Relaxed crystal structures

Zn2(HPO3)2·5H2O (P-1), relaxed in r2SCAN:
{"group": "P-1", "cell": {"a": 7.474, "b": 7.585, "c": 9.419, "alpha": 88.95, "beta": 89.94, "gamma": 85.74}, "sites": [["Zn", "1a", 0, 0, 0], ["Zn", "1h", 0.5, 0.5, 0.5], ["Zn", "2i", -0.0023, 0.4998, 0.2496], ["H", "2i", 0.0394, 0.0843, 0.2595], ["H", "2i", 0.0301, 0.879, 0.2728], ["H", "2i", 0.2317, 0.1124, 0.4813], ["H", "2i", 0.2397, 0.2333, 0.9475], ["H", "2i", 0.2443, 0.7376, 0.6047], ["H", "2i", 0.3399, 0.0555, 0.9004], ["H", "2i", 0.4036, 0.6623, 0.9781], ["H", "2i", 0.4053, 0.3979, 0.7613], ["H", "2i", 0.3878, 0.0495, 0.1617], ["H", "2i", 0.3869, 0.6015, 0.2489], ["H", "2i", 0.4249, 0.8115, 0.6582], ["H", "2i", 0.4679, 0.9046, 0.2662], ["P", "2i", 0.1375, 0.2793, 0.4864], ["P", "2i", 0.2287, 0.6061, 0.9872], ["O", "2i", 0.0052, 0.7187, 0.6333], ["O", "2i", 0.0535, 0.2892, 0.6344], ["O", "2i", 0.0779, 0.9731, 0.2139], ["O", "2i", 0.094, 0.7562, 0.9478], ["O", "2i", 0.2184, 0.4586, 0.8767], ["O", "2i", 0.2137, 0.5341, 0.1395], ["O", "2i", 0.2586, 0.1076, 0.9733], ["O", "2i", 0.2601, 0.424, 0.4539], ["O", "2i", 0.3741, 0.7318, 0.5918], ["O", "2i", 0.4917, 0.0176, 0.2217], ["O", "2i", 0.492, 0.6437, 0.2971]]}

Zn(H2PO2)2 (Pmma), relaxed in r2SCAN:
{"group": "Pmma", "cell": {"a": 6.421, "b": 5.381, "c": 7.382}, "sites": [["Zn", "2a", 0, 0, 0], ["P", "2f", 0.25, 0.5, 0.857], ["P", "2e", 0.25, 0, 0.3726], ["O", "4k", 0.25, 0.2615, 0.9677], ["O", "4i", 0.0475, 0, 0.2677], ["H", "4j", 0.0754, 0.5, 0.7425], ["H", "4k", 0.25, 0.2057, 0.4906]]}

HgZnPO4 (P-1), relaxed in r2SCAN:
{"group": "P-1", "cell": {"a": 4.801, "b": 5.306, "c": 10.648, "alpha": 69.73, "beta": 111.54, "gamma": 111.81}, "sites": [["Zn", "2i", 0.2686, 0.1453, 0.1013], ["Hg", "2i", 0.2597, 0.8387, 0.4393], ["P", "2i", 0.6382, 0.7148, 0.1993], ["O", "2i", 0.8342, 0.8822, 0.0921], ["O", "2i", 0.5361, -0.0792, 0.2321], ["O", "2i", 0.3594, 0.4941, 0.138], ["O", "2i", 0.849, 0.5764, 0.3362]]}

Zn2PO4 (P-1), relaxed in r2SCAN:
{"group": "P-1", "cell": {"a": 4.803, "b": 5.759, "c": 9.268, "alpha": 68.26, "beta": 109.63, "gamma": 119.3}, "sites": [["Zn", "2i", 0.2829, 0.1024, 0.1254], ["Zn", "2i", 0.3109, 0.7879, 0.4732], ["P", "2i", 0.5847, 0.6726, 0.2266], ["O", "2i", 0.7925, 0.8887, 0.1002], ["O", "2i", 0.4014, 0.8034, 0.2566], ["O", "2i", 0.3419, 0.4215, 0.1643], ["O", "2i", 0.8092, 0.6015, 0.3838]]}

Zn2HfO(PO4)2 (I4cm), relaxed in r2SCAN:
{"group": "I4cm", "cell": {"a": 9.367, "c": 8.358}, "sites": [["Hf", "4a", 0, 0, 0], ["Zn", "8c", 0.1126, 0.6126, 0.8901], ["P", "8c", 0.6939, 0.1939, 0.0118], ["O", "4a", 0, 0, 0.2286], ["O", "8c", 0.6038, 0.1038, 0.8928], ["O", "8c", 0.652, 0.152, 0.1762], ["O", "16d", 0.1746, 0.1444, 0.977]]}

ZnGeP2O7 (P3), relaxed in r2SCAN:
{"group": "P3", "cell": {"a": 5.056, "c": 8.003}, "sites": [["Zn", "1c", "2/3", "1/3", 0.68], ["Ge", "1c", "2/3", "1/3", 0.366], ["P", "1a", 0, 0, 0.1898], ["P", "1a", 0, 0, 0.795], ["O", "1a", 0, 0, -0.0007], ["O", "3d", 0.3153, 0.0656, 0.2492], ["O", "3d", 0.2867, 0.289, 0.7467]]}

Zn2(PO4)(OH) (Pnnm), relaxed in r2SCAN:
{"group": "Pnnm", "cell": {"a": 8.06, "b": 8.304, "c": 5.961}, "sites": [["Zn", "4e", 0, 0, 0.2473], ["Zn", "4g", 0.3632, 0.1359, 0.5], ["P", "4g", 0.2497, 0.2592, 0], ["O", "4g", 0.3851, 0.3749, 0.5], ["O", "4g", 0.4176, 0.3508, 0], ["O", "4g", 0.1129, 0.3901, 0], ["O", "8h", 0.2319, 0.1509, 0.2092], ["H", "4g", 0.2742, 0.4189, 0.5]]}

HgZn2(PO4)2 (P-1), relaxed in r2SCAN:
{"group": "P-1", "cell": {"a": 4.618, "b": 5.253, "c": 8.7, "alpha": 94.36, "beta": 91.01, "gamma": 110.64}, "sites": [["Hg", "1b", 0, 0, 0.5], ["Zn", "2i", 0.2043, 0.224, 0.1119], ["P", "2i", 0.5156, 0.8443, 0.2154], ["O", "2i", 0.7747, 0.9445, 0.0986], ["O", "2i", 0.4015, 0.0784, 0.2624], ["O", "2i", 0.2563, 0.5952, 0.1396], ["O", "2i", 0.6425, 0.757, 0.3612]]}
